Relaxed crystal structures

CsAu4P4 (I-4m2), relaxed in PBEsol:
{"group": "I-4m2", "cell": {"a": 11.345, "c": 3.281}, "sites": [["Cs", "2c", 0, 0.5, 0.25], ["Au", "8i", 0.2211, 0, 0.0181], ["P", "8g", 0.2035, 0.2035, 0]]}

Cs2Li5P2 (P-3m1), relaxed in PBEsol:
{"group": "P-3m1", "cell": {"a": 4.271, "c": 14.194}, "sites": [["Cs", "2d", "1/3", "2/3", 0.6688], ["Li", "1a", 0, 0, 0], ["Li", "2d", "1/3", "2/3", 0.9313], ["Li", "2c", 0, 0, 0.1638], ["P", "2d", "1/3", "2/3", 0.1234]]}

Cs2Li5P2 (P-3m1), relaxed in r2SCAN:
{"group": "P-3m1", "cell": {"a": 4.306, "c": 14.555}, "sites": [["Cs", "2d", "1/3", "2/3", 0.6709], ["Li", "1a", 0, 0, 0], ["Li", "2d", "1/3", "2/3", 0.9318], ["Li", "2c", 0, 0, 0.16], ["P", "2d", "1/3", "2/3", 0.1216]]}
